Relaxed point defects in Ba6PtTi5O18 (P3m1)

Each is one defect in a periodic cell, named by the atoms that it adds and removes. Nearby atoms may have rearranged, and its site needn't be the most stable one. Unless it was free, the lattice is the bulk crystal's, which may come from another functional.

One O vacancy (Ba18O53Pt3Ti15, charge +2), loosely relaxed in r2SCAN:
89
Lattice="8.5973 4.9637 0 0 9.9273 0 0 0 14.0911" pbc="T T T"
Ti 2.773 1.704 0.725
Ti 5.726 6.626 0.765
Ti 8.584 11.581 0.769
O 3.119 2.926 2.233
Ba 5.784 3.385 2.17
O 1.252 5.835 2.245
O 4.459 5.877 2.239
O 7.031 5.926 2.245
O 0.002 8.09 2.243
Ba 2.818 8.186 2.171
Ba 8.525 8.317 2.182
O 1.893 10.721 2.233
O 5.687 8.152 2.257
O 7.249 10.851 2.255
Ti 5.718 6.658 3.47
Ti 8.562 11.573 3.471
Ti 2.77 1.707 3.687
Ba 2.865 4.988 4.345
Ba 8.578 4.952 4.343
Ba 5.739 9.924 4.437
O 1.414 2.492 4.566
O 5.73 4.927 4.607
O 4.28 7.445 4.635
O 1.46 7.462 4.607
O 7.185 7.465 4.622
O 2.938 9.916 4.568
O 8.589 9.896 4.625
O 4.343 12.346 4.565
O 7.157 12.422 4.633
Ti 5.751 3.331 5.648
Ti 2.854 8.247 5.651
Ti 8.508 8.32 5.715
O 0.007 1.662 6.85
O 4.283 4.12 6.836
O 7.157 4.136 6.85
O 1.436 9.12 6.836
O 7.166 9.097 6.849
O 1.427 4.122 6.851
O 2.86 6.621 6.852
O 4.301 9.101 6.87
O 5.73 11.574 6.87
Ba 0.002 6.636 7.029
Ba 5.72 6.608 7.028
Ba 2.859 1.654 7.087
Ti 0.002 0.01 7.792
Ti 2.856 4.951 7.792
Ti 5.695 9.946 7.824
O 1.303 0.753 9.229
Ba 5.747 3.324 9.232
O 2.867 3.455 9.229
O 1.566 5.706 9.22
O 4.162 5.703 9.226
O 7.303 5.716 9.219
Ba 2.856 8.258 9.233
Ba 8.593 8.271 9.236
O 0.008 8.434 9.226
O 5.728 8.421 9.229
O 4.423 10.683 9.226
O 7.034 10.679 9.229
Pt 0 0.007 10.544
Pt 2.86 4.957 10.544
Pt 5.727 9.928 10.534
Ba 2.863 1.653 11.38
Ba 0.009 6.637 11.386
Ba 5.723 6.601 11.385
O 1.389 4.116 11.711
O 4.311 4.106 11.734
O 7.124 4.12 11.703
O 2.859 6.658 11.704
O 8.592 6.664 11.713
O 1.461 9.103 11.733
O 4.26 9.076 11.69
O 7.178 9.093 11.701
O 5.73 11.623 11.691
Ti 2.866 8.278 12.718
Ti 8.564 8.291 12.692
Ti 5.73 13.229 12.719
O 4.292 7.441 13.946
O 7.159 7.466 13.949
O 8.578 9.923 13.949
O 7.165 12.415 13.945
O 1.395 2.502 13.981
O 5.736 4.969 13.954
O 1.43 7.438 13.955
O 2.925 9.923 13.987
Ba 5.742 9.92 13.982
O 4.331 12.354 13.989
Ba 2.867 4.982 14.055
Ba 8.582 14.876 14.058

One Ba vacancy (Ba17O54Pt3Ti15, charge -3, atomic moments summing to 0.9 μB), loosely relaxed in r2SCAN:
89
Lattice="8.5973 4.9637 0 0 9.9273 0 0 0 14.0911" pbc="T T T"
Ba 2.858 4.964 0.005
Ba 8.592 4.97 0.006
Ba 5.72 9.935 0.005
Ti 5.714 6.626 0.834
Ti 8.583 11.594 0.834
Ti 2.849 1.661 0.87
O 1.579 0.917 2.212
O 2.864 3.139 2.212
Ba 5.731 3.312 2.187
O 1.283 5.876 2.228
O 4.441 5.877 2.2
O 7.017 5.88 2.226
O 5.723 8.107 2.205
Ba 2.863 8.277 2.191
Ba 8.596 8.274 2.19
O 4.142 10.847 2.238
O 7.307 10.846 2.203
O 8.596 13.071 2.201
Ti 0.015 6.61 3.548
Ti 5.749 6.613 3.547
Ti 2.887 11.573 3.612
Ba 2.876 4.952 4.337
Ba 0.017 9.929 4.335
Ba 5.732 9.929 4.349
O 1.379 2.516 4.537
O 2.873 9.88 4.544
O 4.346 12.431 4.543
O 5.74 4.958 4.584
O 1.442 7.445 4.583
O 4.28 7.436 4.586
O 7.156 7.456 4.589
O 8.585 9.933 4.59
O 7.163 12.433 4.587
Ti 0.043 3.287 5.687
Ti 2.874 8.294 5.69
Ti 5.722 13.222 5.691
O 1.407 4.176 6.838
O 4.355 4.171 6.844
O 2.876 6.592 6.848
O 8.553 6.623 6.836
O 1.434 9.037 6.841
O 4.333 9.045 6.827
O 5.797 11.58 6.829
O 7.197 14.071 6.847
O 7.165 9.101 6.861
Ba 0.008 6.612 7.03
Ba 5.743 6.617 7.03
Ti 2.872 4.887 7.766
Ti 0.075 9.965 7.766
Ti 5.674 9.959 7.767
Ba 0.049 3.28 9.183
O 1.566 5.721 9.214
O 4.181 5.722 9.237
O 7.294 5.71 9.212
Ba 2.869 8.321 9.187
O 0.002 8.412 9.233
O 5.739 8.408 9.236
O 4.456 10.664 9.232
O 7.05 10.679 9.236
Ba 5.693 13.208 9.186
O 2.871 3.479 9.25
O 1.29 10.668 9.252
Pt 2.864 4.983 10.536
Pt 8.58 4.955 10.536
Pt 5.747 9.918 10.536
Ba 2.864 1.655 11.405
Ba -0.001 6.62 11.412
Ba 5.732 6.619 11.413
O 1.395 4.123 11.691
O 4.316 4.124 11.709
O 7.107 4.112 11.697
O 2.859 6.679 11.7
O 8.591 6.655 11.693
O 1.452 9.091 11.709
O 4.261 9.088 11.69
O 7.201 9.079 11.718
O 5.722 11.619 11.692
Ti -0.001 3.307 12.74
Ti 5.72 3.31 12.738
Ti 2.857 8.283 12.738
O 1.421 2.489 13.938
O 4.308 2.487 13.95
O 0.004 4.958 13.948
O 5.731 4.957 13.945
O 7.173 7.449 13.949
O 1.442 7.453 13.947
O 4.291 7.455 13.934
O 2.866 9.917 13.948
O 7.155 12.413 13.932

One Ti vacancy (Ba18O54Pt3Ti14, charge -4), loosely relaxed in r2SCAN:
89
Lattice="8.5973 4.9637 0 0 9.9273 0 0 0 14.0911" pbc="T T T"
Ti -0.001 6.622 0.818
Ti 5.734 6.618 0.818
Ti 2.865 1.656 1.208
O 1.455 0.841 2.017
O 2.867 3.284 2.017
O 4.276 10.77 2.015
Ba 0.031 3.291 2.186
Ba 5.698 3.291 2.191
O 4.453 5.873 2.248
O 0.006 8.102 2.248
O 5.726 8.1 2.248
Ba 2.865 8.315 2.191
O 7.312 10.849 2.248
O 1.279 5.875 2.25
O 7.018 5.883 2.251
Ti 0 6.623 3.525
Ti 5.734 6.617 3.525
Ba 2.868 4.772 4.24
Ba 0.173 10.026 4.238
Ba 5.562 10.028 4.239
O 5.819 4.988 4.637
O 1.454 7.361 4.636
O 4.284 7.363 4.639
O 7.106 7.503 4.633
O 8.519 9.952 4.634
O 7.228 12.467 4.639
O 1.25 2.59 4.666
O 4.483 2.591 4.66
O 2.866 9.712 4.662
Ti 5.78 3.337 5.633
Ti 2.865 8.215 5.633
Ti 8.547 8.302 5.634
Ba 2.867 11.58 6.699
O 1.424 4.153 6.884
O 4.314 4.152 6.887
O 2.87 6.598 6.94
O 8.581 6.618 6.884
O 1.428 9.08 6.886
O 4.311 9.079 6.884
O 7.152 9.11 6.941
O 5.755 11.582 6.885
O 7.184 14.072 6.937
Ba 0.001 6.621 7.027
Ba 5.736 6.617 7.027
Ti 2.866 4.934 7.802
Ti 0.024 9.94 7.801
Ti 5.707 9.94 7.801
Ba 0.012 3.3 9.24
O 2.87 3.445 9.236
O 1.546 5.718 9.246
O 7.286 5.73 9.246
Ba 2.865 8.286 9.241
O 1.317 10.685 9.237
O 4.42 10.687 9.229
Ba 5.727 13.232 9.242
O 4.189 5.722 9.253
O 0.008 8.405 9.252
O 5.727 8.404 9.252
O 7.051 10.693 9.253
Pt 2.866 4.972 10.541
Pt 8.592 4.961 10.542
Pt 5.738 9.924 10.541
Ba 0.002 6.621 11.431
Ba 5.736 6.617 11.431
Ba 2.867 11.581 11.497
O 1.384 4.138 11.674
O 4.345 4.14 11.68
O 7.131 4.117 11.684
O 2.868 6.656 11.685
O 8.574 6.662 11.677
O 1.454 9.058 11.683
O 4.275 9.057 11.673
O 7.194 9.086 11.694
O 5.756 11.625 11.674
Ti 0.053 3.28 12.774
Ti 5.681 3.28 12.774
Ti 2.867 8.332 12.775
O 1.367 2.522 13.861
O 4.363 2.521 13.86
O 2.866 9.849 13.86
O 5.743 4.968 13.964
O 1.435 7.435 13.965
O 4.301 7.434 13.964
O 7.157 7.451 13.964
O 8.59 9.937 13.965
O 7.172 12.416 13.963
Ba 0.01 0.009 14.052
Ba 2.865 4.95 14.05
Ba 5.718 9.936 14.051

One Pt vacancy (Ba18O54Pt2Ti15, charge -4), loosely relaxed in r2SCAN:
89
Lattice="8.5973 4.9637 0 0 9.9273 0 0 0 14.0911" pbc="T T T"
Ba 2.865 4.965 0.02
Ba 5.734 9.93 0.02
Ti 2.832 1.635 0.795
Ti 5.765 6.6 0.794
Ti 0.001 6.66 0.795
O 1.586 0.918 2.221
Ba 5.759 3.328 2.182
O 7.009 5.882 2.226
Ba 8.595 8.244 2.181
Ba 2.836 8.29 2.182
O 8.596 13.06 2.224
O 2.862 3.155 2.255
O 1.298 5.874 2.255
O 4.433 5.868 2.254
O 5.733 8.119 2.254
O 4.161 10.831 2.255
O 7.297 10.836 2.255
Ti 2.922 1.691 3.496
Ti 5.672 6.653 3.495
Ti 8.594 11.516 3.496
Ba 0 0 4.34
Ba 2.864 4.967 4.351
Ba 5.729 9.928 4.351
O 1.42 2.502 4.6
O 5.722 4.941 4.599
O 0.002 4.977 4.588
O 4.309 7.441 4.592
O 1.459 7.45 4.6
O 7.181 7.466 4.598
O 2.876 9.904 4.6
O 4.29 12.403 4.587
O 7.142 12.411 4.602
Ti -0.001 3.206 5.699
Ti 5.822 3.363 5.7
Ti 2.775 8.326 5.696
O 0.003 1.725 6.798
O 1.493 9.068 6.798
O 7.106 14.027 6.798
O 4.283 4.129 6.864
O 1.439 4.157 6.865
O 2.882 6.606 6.867
O 4.319 9.094 6.867
O 7.164 9.119 6.864
O 5.717 11.57 6.866
Ba 2.849 1.645 6.989
Ba 0.003 6.639 6.991
Ba 5.749 6.61 6.99
Ti 2.866 4.965 7.801
Ti 5.732 9.928 7.801
Ti 0.004 9.927 8.252
O 1.412 0.815 9.058
O 7.19 5.78 9.052
O 0.002 8.299 9.057
O 2.848 3.454 9.239
O 1.572 5.735 9.235
O 4.185 5.701 9.24
O 5.754 8.419 9.239
O 4.418 10.665 9.234
O 7.031 10.7 9.241
Ba 0.004 3.266 9.252
Ba 5.775 3.335 9.257
Ba 2.829 8.294 9.251
Pt 2.867 4.963 10.55
Pt 5.732 9.929 10.55
Ba 5.888 6.526 11.331
Ba 0.003 6.801 11.332
Ba 2.713 11.492 11.331
O 0.001 1.857 11.719
O 6.991 4.037 11.717
O 4.255 4.077 11.734
O 1.401 4.203 11.728
O 2.938 6.614 11.727
O 1.605 9.003 11.726
O 4.339 9.041 11.726
O 7.195 9.167 11.733
O 5.659 11.577 11.729
Ti 5.694 3.287 12.704
Ti 0.002 3.358 12.706
Ti 2.907 8.249 12.705
Ba 8.594 4.963 13.814
O 1.433 2.496 13.957
O 4.285 2.474 14.033
O 0.002 4.983 14.034
O 5.72 4.959 13.956
O 1.446 7.44 13.957
O 4.314 7.439 14.031
O 7.164 7.459 13.956
O 2.879 9.922 13.956
O 7.153 12.404 13.957

One interstitial O atom (Ba18O55Pt3Ti15, charge -2), loosely relaxed in r2SCAN:
91
Lattice="8.5973 4.9637 0 0 9.9273 0 0 0 14.0911" pbc="T T T"
Ba 2.884 4.964 0.038
Ba 5.723 9.909 0.023
Ti 5.787 6.585 0.841
Ti 8.573 11.536 0.848
Ti 2.848 11.567 0.829
O 7.021 5.884 2.132
O 1.592 0.94 2.194
O 2.881 3.16 2.249
O 1.265 5.839 2.204
O 4.452 5.881 2.239
O 0.006 8.101 2.235
Ba 2.872 8.293 2.235
Ba 8.593 8.298 2.18
O 7.31 10.843 2.184
Ba 5.746 13.24 2.195
O 5.75 8.121 2.257
O 4.144 10.839 2.262
Ti 2.915 1.735 3.537
Ti 0.07 6.676 3.549
Ti 5.635 6.696 3.551
Ba 8.566 5.082 4.174
Ba 2.888 5.006 4.362
Ba 5.723 9.962 4.358
O 1.542 7.341 4.456
O 4.293 2.488 4.603
O 1.431 2.552 4.588
O 5.768 4.942 4.573
O 4.341 7.429 4.596
O 7.21 7.466 4.617
O 8.577 9.908 4.613
O 7.163 12.43 4.606
O 2.794 9.936 4.67
Ti 5.872 3.402 5.706
Ti 8.593 8.297 5.65
Ti 2.593 8.49 5.896
O 0.668 8.716 6.2
O 0.107 1.622 6.833
O 4.28 4.278 6.832
O 4.493 9.07 6.763
O 1.46 4.198 6.873
O 6.994 4.171 6.93
O 2.799 6.735 6.935
O 7.242 9.066 6.904
O 5.753 11.591 6.878
Ba 2.983 1.883 6.987
Ba 5.801 6.631 7.047
Ba 8.539 11.475 7.126
O 2.218 9.541 7.469
Ti 0.287 9.872 7.712
Ti 2.878 5.059 7.809
Ti 5.712 9.915 7.796
Ba 0.021 3.275 9.238
Ba 5.779 3.339 9.249
O 2.9 3.48 9.227
O 7.321 5.723 9.231
O 5.771 8.417 9.245
O 0.083 8.451 9.172
O 4.472 10.67 9.235
O 1.296 0.843 9.335
O 1.575 5.724 9.285
O 4.194 5.73 9.274
O 7.079 10.697 9.293
Ba 2.955 8.237 9.422
Pt 0.002 9.926 10.541
Pt 2.885 4.947 10.57
Pt 5.763 9.917 10.563
Ba 2.886 11.552 11.425
Ba 0.023 6.609 11.45
Ba 5.767 6.596 11.452
O 1.418 4.069 11.693
O 4.339 4.076 11.71
O 8.583 6.614 11.746
O 1.483 9.053 11.728
O 4.297 9.051 11.735
O 7.22 9.061 11.705
O 5.734 11.583 11.741
O 7.125 13.983 11.679
O 2.881 6.604 11.785
Ti 0.009 3.292 12.739
Ti 5.743 13.206 12.749
Ti 2.879 8.232 12.815
O 0.013 4.958 13.917
O 5.736 4.967 13.92
O 7.172 7.469 13.943
O 1.433 2.493 13.955
O 1.454 7.46 13.984
O 4.286 7.466 13.993
O 2.877 9.933 13.954
O 4.317 12.41 13.982
O 7.165 12.42 13.951
Ba 0.015 9.899 14.076

One interstitial O atom (Ba18O55Pt3Ti15, charge -1, atomic moments summing to 0.9 μB), loosely relaxed in r2SCAN:
91
Lattice="8.5973 4.9637 0 0 9.9273 0 0 0 14.0911" pbc="T T T"
Ba 2.882 4.963 0.033
Ba 5.722 9.918 0.023
Ti 2.842 1.641 0.814
Ti 5.783 6.591 0.833
Ti 8.578 11.546 0.831
O 1.6 0.948 2.195
Ba 5.755 3.325 2.194
O 1.271 5.848 2.21
O 7.007 5.902 2.161
O 0.016 8.113 2.24
Ba 2.873 8.302 2.209
Ba 8.596 8.299 2.178
O 7.325 10.861 2.214
O 2.885 3.166 2.256
O 4.448 5.896 2.257
O 5.74 8.132 2.266
O 4.154 10.85 2.267
Ti 2.934 1.74 3.518
Ti 0.082 6.683 3.527
Ti 5.638 6.709 3.54
Ba 8.578 5.097 4.173
Ba 2.892 4.994 4.364
Ba 5.748 9.979 4.356
O 1.575 7.361 4.462
O 1.432 2.537 4.609
O 4.314 2.491 4.608
O 5.768 4.956 4.597
O 4.319 7.457 4.622
O 7.208 7.478 4.62
O 8.596 9.918 4.623
O 7.199 12.456 4.634
O 2.824 9.916 4.654
Ti 0.003 3.348 5.638
Ti 5.868 3.403 5.701
Ti 2.728 8.407 5.774
O 0.757 8.749 6.257
O 4.292 4.233 6.847
O 4.461 9.075 6.768
O 0.076 1.619 6.852
O 1.459 4.176 6.881
O 7.026 4.177 6.94
O 2.833 6.696 6.915
O 7.229 9.077 6.903
O 5.759 11.588 6.88
Ba 2.967 1.84 6.984
Ba 5.777 6.637 7.036
Ba 8.561 11.476 7.137
O 2.107 9.449 7.373
Ti 2.885 5.029 7.811
Ti 0.163 9.925 7.776
Ti 5.72 9.919 7.797
Ba 0.019 3.283 9.241
O 2.896 3.468 9.236
O 7.335 5.701 9.211
O 0.068 8.431 9.204
O 5.763 8.411 9.245
O 4.452 10.661 9.228
O 1.286 0.824 9.314
O 1.575 5.717 9.276
O 4.193 5.721 9.275
O 7.061 10.686 9.28
Ba 5.764 13.253 9.256
Ba 2.943 8.224 9.402
Pt 2.879 4.946 10.57
Pt 0.005 9.917 10.555
Pt 5.746 9.913 10.559
Ba 0.015 6.614 11.447
Ba 2.876 11.554 11.426
Ba 5.761 6.595 11.451
O 1.407 4.081 11.696
O 4.334 4.085 11.718
O 8.579 6.624 11.738
O 1.476 9.06 11.733
O 4.287 9.051 11.73
O 7.211 9.068 11.71
O 5.727 11.588 11.734
O 7.125 13.995 11.691
O 2.876 6.613 11.771
Ti 0.005 3.297 12.735
Ti 5.731 13.206 12.749
Ti 2.881 8.234 12.802
O 0.007 4.96 13.929
O 5.735 4.971 13.935
O 1.434 2.494 13.954
O 1.452 7.457 13.982
O 4.284 7.464 13.989
O 7.17 7.468 13.95
O 2.878 9.935 13.953
O 4.32 12.416 13.983
O 7.163 12.416 13.957
Ba 0.01 9.903 14.074

One interstitial Ba atom (Ba19O54Pt3Ti15, charge +2), loosely relaxed in r2SCAN:
91
Lattice="8.5973 4.9637 0 0 9.9273 0 0 0 14.0911" pbc="T T T"
Ti 2.896 1.695 0.713
Ti 5.598 6.433 0.711
Ti 8.523 11.716 0.766
Ba 6.425 9.09 1.628
O 4.515 5.833 2.14
O 6.967 6.399 2.144
O 0.03 8.203 2.115
Ba 2.721 8.272 2.076
O 4.323 10.772 2.143
O 3.049 3.077 2.168
O 1.296 5.9 2.212
O 1.714 10.828 2.204
Ba 5.752 13.231 2.152
Ba 0.568 3.23 2.319
O 7.331 11.111 2.301
O 5.003 8.17 3.134
Ti 0.132 6.588 3.533
Ti 3.128 11.391 3.453
Ti 5.721 6.621 3.637
Ba 0.08 9.922 4.307
Ba 2.941 4.868 4.361
O 5.798 4.873 4.524
O 0.047 4.954 4.529
O 2.984 9.846 4.546
O 1.491 7.479 4.571
O 7.208 7.461 4.603
O 4.383 12.378 4.567
O 1.469 2.452 4.652
Ba 5.841 10.035 4.681
O 7.228 12.457 4.672
O 4.224 7.063 5.026
Ti 5.833 13.263 5.637
Ti 0.078 3.238 5.682
Ti 2.937 8.162 5.688
O 1.407 4.153 6.839
O 4.254 4.217 6.808
O 4.295 9.116 6.835
O 7.165 9.146 6.841
O 1.392 9.165 6.813
O 7.134 4.185 6.852
O 8.586 6.671 6.852
O 5.716 11.634 6.859
Ba 2.884 1.669 6.971
Ba 0 6.634 7.029
O 2.695 6.692 6.995
Ba 5.755 6.626 7.112
Ti 2.844 4.991 7.795
Ti 0.021 9.936 7.778
Ti 5.737 9.953 7.776
Ba 5.695 3.38 9.142
O 4.377 10.722 9.128
O 1.278 0.791 9.192
O 2.832 3.507 9.217
O 1.492 5.728 9.247
O 4.122 5.757 9.214
O 7.269 5.777 9.216
Ba 2.821 8.307 9.194
Ba 8.585 8.319 9.211
O 5.715 8.443 9.172
O 7.025 10.734 9.155
O 8.56 13.441 9.2
Pt 5.689 9.985 10.397
Pt 2.818 5.014 10.531
Pt 8.564 5.028 10.507
Ba 2.761 1.748 11.293
Ba 5.706 6.701 11.328
Ba 8.572 11.625 11.337
O 5.69 11.788 11.418
O 4.157 9.094 11.486
O 7.191 9.161 11.569
O 0.002 1.761 11.656
O 1.37 4.183 11.729
O 4.316 4.239 11.674
O 7.11 4.221 11.669
O 2.835 6.691 11.69
O 1.403 9.118 11.678
Ti 5.701 3.417 12.583
Ti 2.756 8.302 12.654
Ti 8.492 8.334 12.724
Ba 5.453 10.222 13.297
O 4.278 2.529 13.804
O 7.098 7.468 13.795
O 7.116 12.42 13.841
O 5.732 4.905 13.902
O 1.398 7.469 13.862
O 2.859 9.953 13.852
Ba 0.005 0.098 14.02
O 1.439 2.504 13.956
Ba 2.757 4.992 13.999
O 4.326 7.537 13.967
O 8.48 9.928 13.998

One interstitial Ti atom (Ba18O54Pt3Ti16, charge +4), loosely relaxed in r2SCAN:
91
Lattice="8.5973 4.9637 0 0 9.9273 0 0 0 14.0911" pbc="T T T"
Ti 2.886 1.665 0.754
Ti 0 6.595 0.754
Ti 5.71 6.63 0.757
Ti 8.586 4.968 1.783
O 2.75 3.046 2.231
Ba 5.63 3.252 2.206
Ba -0.001 3.421 2.205
O 4.578 5.829 2.231
O 1.254 6.018 2.231
O 5.837 8.009 2.231
Ba 2.951 8.222 2.204
O 4.011 10.793 2.23
O 7.333 10.983 2.231
O 1.411 0.818 2.356
O 7.173 5.785 2.376
O 8.593 13.256 2.358
Ti 2.912 1.687 3.615
Ti 5.675 6.649 3.616
Ti 8.591 11.523 3.615
Ba 2.86 4.966 4.374
Ba 5.724 9.928 4.374
O 1.407 2.491 4.626
O 4.29 2.479 4.586
O 5.731 4.941 4.629
O 4.299 7.444 4.587
O 1.447 7.463 4.626
O 7.183 7.456 4.629
O 2.857 9.905 4.626
O 8.595 9.935 4.585
O 7.142 12.426 4.627
Ba 0.001 -0.001 4.725
Ti 5.758 3.329 5.711
Ti 8.592 8.237 5.711
Ti 2.831 8.291 5.707
O 1.425 4.145 6.849
O 4.296 4.124 6.847
O 2.875 6.62 6.848
O 4.302 9.09 6.849
O 7.174 9.108 6.847
O 5.72 11.584 6.849
O 7.153 4.13 6.864
O 8.596 6.631 6.864
O 1.444 9.093 6.863
Ba 2.885 1.668 7.073
Ba 5.707 6.631 7.076
Ba 8.595 11.556 7.074
Ti 0 -0.001 7.838
Ti 2.863 4.964 7.806
Ti 5.729 9.928 7.805
Ba 0 3.338 9.23
Ba 5.707 3.294 9.23
O 2.863 3.468 9.236
O 1.576 5.713 9.232
O 4.163 5.706 9.237
O 7.281 5.724 9.166
Ba 2.892 8.257 9.228
O 0.001 8.405 9.168
O 5.737 8.432 9.236
O 1.319 10.688 9.169
O 4.438 10.67 9.232
O 7.026 10.678 9.237
Pt 0.001 0 10.425
Pt 2.866 4.963 10.555
Pt 5.733 9.927 10.555
Ba 0.002 6.588 11.353
Ba 5.712 6.63 11.355
Ba 2.894 11.596 11.354
O 0.004 1.749 11.537
O 1.518 9.052 11.538
O 7.084 14.014 11.537
O 1.407 4.128 11.742
O 4.318 4.119 11.747
O 2.877 6.643 11.741
O 4.282 9.078 11.74
O 7.189 9.093 11.747
O 5.726 11.608 11.743
Ti 0.001 3.334 12.714
Ti 2.896 8.256 12.71
Ti 5.712 13.224 12.713
Ba 0.011 9.924 13.329
O 1.374 2.418 13.956
O 4.281 2.471 13.958
O 5.822 4.944 13.959
O 0 4.984 13.957
O 4.317 7.435 13.957
O 7.225 7.377 13.958
O 1.408 7.524 13.951
O 2.785 9.909 13.952
O 7.19 12.493 13.956
Ba 2.864 4.96 14.076
Ba 5.732 9.93 14.075

One interstitial Ti atom (Ba18O54Pt3Ti16, charge +3, atomic moments summing to 0.9 μB), loosely relaxed in r2SCAN:
91
Lattice="8.5973 4.9637 0 0 9.9273 0 0 0 14.0911" pbc="T T T"
Ti 2.873 1.659 0.762
Ti 5.719 6.625 0.763
Ti 8.596 11.572 0.762
Ti -0.001 0 1.957
O 2.789 3.079 2.235
Ba 5.641 3.258 2.189
O 4.534 5.844 2.232
O 1.265 5.971 2.232
O 5.802 8.041 2.232
Ba 2.949 8.224 2.188
Ba 8.595 8.375 2.189
O 4.058 10.808 2.233
O 7.324 10.935 2.234
O 1.503 0.869 2.336
O 7.09 5.833 2.334
O 8.595 13.153 2.335
Ti 2.921 1.691 3.591
Ti 5.672 6.651 3.59
Ti 8.592 11.515 3.59
Ba 2.863 4.965 4.363
Ba 5.728 9.927 4.363
O 1.413 2.491 4.632
O 4.299 2.481 4.594
O 5.732 4.943 4.629
O 0 4.963 4.594
O 4.296 7.447 4.594
O 1.449 7.458 4.631
O 7.182 7.454 4.629
O 2.862 9.906 4.632
O 7.146 12.421 4.632
Ba 0 -0.001 4.784
Ti 5.759 3.327 5.703
Ti 8.595 8.239 5.702
Ti 2.835 8.289 5.698
O 0.001 1.678 6.878
O 1.427 4.146 6.853
O 4.296 4.123 6.851
O 2.88 6.618 6.853
O 1.453 9.088 6.877
O 4.306 9.088 6.853
O 7.175 9.109 6.85
O 5.72 11.582 6.853
O 7.144 14.051 6.878
Ba 2.888 1.668 7.062
Ba -0.001 6.591 7.063
Ba 5.708 6.631 7.064
Ti 2.865 4.963 7.801
Ti 5.731 9.927 7.801
Ti 0.001 9.926 7.854
Ba 0 3.342 9.231
Ba 5.703 3.292 9.231
O 2.859 3.465 9.234
O 1.575 5.718 9.229
O 4.168 5.705 9.236
O 7.279 5.725 9.172
Ba 2.895 8.255 9.229
O 0.001 8.404 9.175
O 5.741 8.429 9.234
O 1.32 10.688 9.176
O 4.432 10.668 9.229
O 7.026 10.683 9.236
Pt 0 0 10.437
Pt 2.865 4.963 10.552
Pt 5.731 9.927 10.552
Ba 0.001 6.597 11.366
Ba 5.715 6.628 11.367
Ba 2.884 11.591 11.366
O 0.002 1.766 11.528
O 1.528 9.045 11.53
O 7.068 14.006 11.528
O 1.404 4.14 11.733
O 4.307 4.11 11.736
O 2.884 6.64 11.732
O 4.288 9.072 11.731
O 7.192 9.106 11.735
O 5.713 11.604 11.733
Ti -0.001 3.339 12.71
Ti 5.705 3.294 12.71
Ti 2.893 8.257 12.709
Ba 8.595 4.965 13.346
O 1.387 2.442 13.946
O 5.786 4.949 13.94
O 7.203 7.405 13.939
O 1.415 7.502 13.94
O 2.807 9.913 13.941
O 7.175 12.467 13.945
O 4.277 2.471 13.956
O 4.313 7.437 13.957
O 8.596 9.95 13.956
Ba 2.863 4.963 14.081
Ba 5.729 9.929 14.081

One interstitial Pt atom (Ba18O54Pt4Ti15, charge +4), loosely relaxed in r2SCAN:
91
Lattice="8.5973 4.9637 0 0 9.9273 0 0 0 14.0911" pbc="T T T"
Ti 2.892 1.673 0.704
Ti 5.706 6.632 0.703
Ti 8.593 11.55 0.703
O 1.564 0.934 2.204
O 2.769 3.062 2.24
Ba 0.001 3.44 2.163
O 4.574 5.831 2.237
O 7.036 5.86 2.205
O 1.256 6.008 2.239
O 5.834 8.012 2.237
Ba 2.98 8.208 2.162
Pt 0.015 9.921 2.18
O 4.025 10.797 2.239
O 7.329 10.962 2.24
O 8.566 13.073 2.204
Ba 5.617 13.168 2.16
Ti 2.94 1.701 3.641
Ti 5.661 6.659 3.647
Ti 8.593 11.494 3.642
Ba 2.862 4.966 4.376
Ba 5.729 9.926 4.376
O 1.406 2.463 4.627
O 0.001 4.947 4.592
O 5.764 4.947 4.622
O 7.194 7.423 4.621
O 1.427 7.485 4.617
O 4.286 7.452 4.59
O 2.83 9.913 4.618
O 4.313 12.416 4.592
O 7.165 12.442 4.627
Ba 8.593 4.966 4.971
Ti 0.001 3.266 5.738
Ti 2.824 8.296 5.731
Ti 5.768 13.257 5.739
O 1.425 4.142 6.834
O 4.298 4.127 6.829
O 2.872 6.623 6.829
O 4.299 9.092 6.829
O 7.173 9.103 6.829
O 5.723 11.585 6.833
O 0 1.693 6.94
O 7.131 4.117 6.94
O 1.465 9.081 6.935
Ba 2.892 1.669 7.098
Ba 5.704 6.635 7.099
Ba 8.595 11.552 7.098
Ti 2.866 4.966 7.797
Ti 5.729 9.926 7.797
Ti 0.001 9.926 7.955
Ba -0.001 3.349 9.249
O 2.856 3.469 9.209
O 1.576 5.721 9.204
O 4.167 5.704 9.21
O 7.273 5.728 9.213
Ba 2.9 8.254 9.244
O 0.001 8.395 9.217
O 5.741 8.429 9.208
O 1.327 10.692 9.217
O 4.432 10.664 9.204
O 7.022 10.682 9.21
Ba 5.696 13.215 9.246
Pt 0 -0.001 10.475
Pt 2.865 4.966 10.528
Pt 5.73 9.925 10.529
Ba 2.888 1.667 11.353
Ba -0.001 6.59 11.353
Ba 5.71 6.632 11.354
O 0.002 1.747 11.557
O 1.51 9.055 11.564
O 7.083 14.015 11.555
O 1.401 4.139 11.7
O 4.308 4.109 11.704
O 2.883 6.644 11.704
O 4.284 9.071 11.704
O 7.193 9.105 11.706
O 5.712 11.606 11.7
Ti 0.001 3.331 12.683
Ti 5.711 3.297 12.682
Ti 2.882 8.263 12.685
Ba 8.59 4.966 13.479
O 1.419 2.467 13.915
O 4.309 2.488 13.941
O 0 4.951 13.943
O 5.754 4.961 13.912
O 7.177 7.426 13.913
O 1.419 7.467 13.918
O 4.287 7.452 13.946
O 2.84 9.927 13.918
O 7.169 12.427 13.913
Ba 2.864 4.964 14.021
Ba 5.729 9.928 14.021
